Relaxed structures: I4/mmm In(110) on Fm-3m CaTe(100)

9 cells of In(110) on 5 of CaTe(100), with [1-1-1] along [01-3]; the film is strained by +1.4% and +0.4% in the plane and −1.5% along its normal. The learned potential PET-MAD placed the film on the substrate, for up to three pairs of terminations. DFT then relaxed up to 6 Å on each side of the interface, with the rest of the substrate held and the rest of the film rigid, and the same atoms of each slab alone.

The interface (Ca30In45Te30), relaxed in r2SCAN+rVV10:
105
Lattice="4.497 8.994 0 -8.994 4.497 0 0 0 43.2" pbc="T T F"
Te -8.991 4.496 7.448
Te -4.494 4.496 7.448
Te 0.003 4.496 7.448
Te -4.494 8.993 7.448
Te 0.003 8.993 7.448
Ca -2.244 2.248 7.612
Ca -6.741 6.745 7.612
Ca -2.244 6.745 7.612
Ca 2.253 6.745 7.612
Ca -2.244 11.242 7.612
Te -2.246 2.25 10.705
Ca -8.987 4.5 10.653
Ca -4.49 4.5 10.653
Ca 0.007 4.5 10.653
Te -6.743 6.747 10.705
Te -2.246 6.747 10.705
Te 2.251 6.747 10.705
Ca -4.49 8.997 10.653
Ca 0.007 8.997 10.653
Te -2.246 11.244 10.705
Te 0 0 13.858
Ca -2.248 2.248 13.858
Te -4.497 4.497 13.858
Te 0 4.497 13.858
Ca -6.745 6.745 13.858
Ca -2.248 6.745 13.858
Ca 2.248 6.745 13.858
Te -4.497 8.994 13.858
Te 0 8.994 13.858
Ca -2.248 11.242 13.858
Ca 0 0 17.038
Te -2.248 2.248 17.038
Ca -4.497 4.497 17.038
Ca 0 4.497 17.038
Te -6.745 6.745 17.038
Te -2.248 6.745 17.038
Te 2.248 6.745 17.038
Ca -4.497 8.994 17.038
Ca 0 8.994 17.038
Te -2.248 11.242 17.038
Ca -2.255 2.256 20.209
Te -4.505 4.502 20.203
Te -0.006 4.498 20.213
Ca -6.758 6.745 20.212
Ca -2.247 6.746 20.208
Ca 2.242 6.74 20.213
Te -4.501 8.99 20.202
Te -0.002 8.996 20.204
Te 4.485 8.992 20.203
Ca -2.256 11.243 20.164
Ca -0.015 0.013 23.347
Ca -4.501 4.504 23.346
Ca -4.523 8.986 23.343
Ca 0 8.986 23.348
Te -2.259 11.24 23.307
Te -2.268 2.249 23.386
Ca -0.009 4.492 23.37
Te -6.757 6.737 23.389
Te 2.245 6.746 23.399
Te -2.258 6.753 23.389
In -2.376 11.273 26.397
In 0.587 2.39 26.504
In -2.291 3.784 26.485
In 1.979 5.246 26.501
In -0.875 6.654 26.482
In -5.27 5.029 26.677
In 3.907 8.4 26.688
In -4.014 8.52 26.698
In 0.35 9.649 26.707
In -1.683 1.48 28.859
In -3.17 6.07 28.863
In -6.095 7.482 28.876
In 1.42 7.553 28.862
In -4.515 2.973 29.018
In -7.555 4.64 29.025
In -1.702 8.917 29.014
In -4.73 10.584 29.003
In -0.14 4.5 29.118
In 0.628 2.266 31.36
In -2.37 3.765 31.36
In -5.368 5.264 31.36
In 2.127 5.264 31.36
In -0.871 6.763 31.36
In -3.869 8.262 31.36
In 3.626 8.262 31.36
In 0.628 9.761 31.36
In -2.37 11.26 31.36
In -1.619 1.512 33.659
In -4.617 3.011 33.659
In -7.615 4.51 33.659
In -0.12 4.51 33.659
In -3.119 6.008 33.659
In -6.116 7.508 33.659
In 1.379 7.508 33.659
In -1.619 9.007 33.659
In -4.617 10.505 33.659
In 0.629 2.265 35.959
In -2.369 3.764 35.959
In -5.367 5.263 35.959
In 2.128 5.263 35.959
In -0.87 6.762 35.959
In -3.868 8.261 35.959
In 3.627 8.261 35.959
In 0.629 9.76 35.959
In -2.369 11.259 35.959

The strained slab of I4/mmm In(110) alone (In45), relaxed in r2SCAN+rVV10:
45
Lattice="4.497 8.994 0 -8.994 4.497 0 0 0 22.4" pbc="T T F"
In 0.619 2.244 6.411
In -2.377 3.744 6.406
In -5.376 5.244 6.409
In 2.109 5.243 6.408
In -0.885 6.749 6.409
In -3.888 8.242 6.41
In 3.618 8.24 6.41
In 0.622 9.741 6.413
In -2.376 11.234 6.409
In -1.624 1.508 8.836
In -4.622 3.007 8.833
In -7.62 4.5 8.833
In -0.134 4.51 8.833
In -3.13 6.005 8.832
In -6.131 7.504 8.836
In 1.369 7.504 8.834
In -1.632 9.003 8.835
In -4.63 10.5 8.832
In 0.623 2.277 11.21
In -2.375 3.776 11.21
In -5.373 5.275 11.21
In 2.122 5.275 11.21
In -0.876 6.774 11.21
In -3.874 8.273 11.21
In 3.621 8.273 11.21
In 0.623 9.772 11.21
In -2.375 11.271 11.21
In -1.624 1.522 13.51
In -4.622 3.021 13.51
In -7.62 4.52 13.51
In -0.125 4.52 13.51
In -3.123 6.019 13.51
In -6.121 7.518 13.51
In 1.374 7.518 13.51
In -1.624 9.017 13.51
In -4.622 10.516 13.51
In 0.625 2.276 15.81
In -2.373 3.775 15.81
In -5.371 5.274 15.81
In 2.124 5.274 15.81
In -0.874 6.773 15.81
In -3.872 8.272 15.81
In 3.623 8.272 15.81
In 0.625 9.771 15.81
In -2.373 11.27 15.81
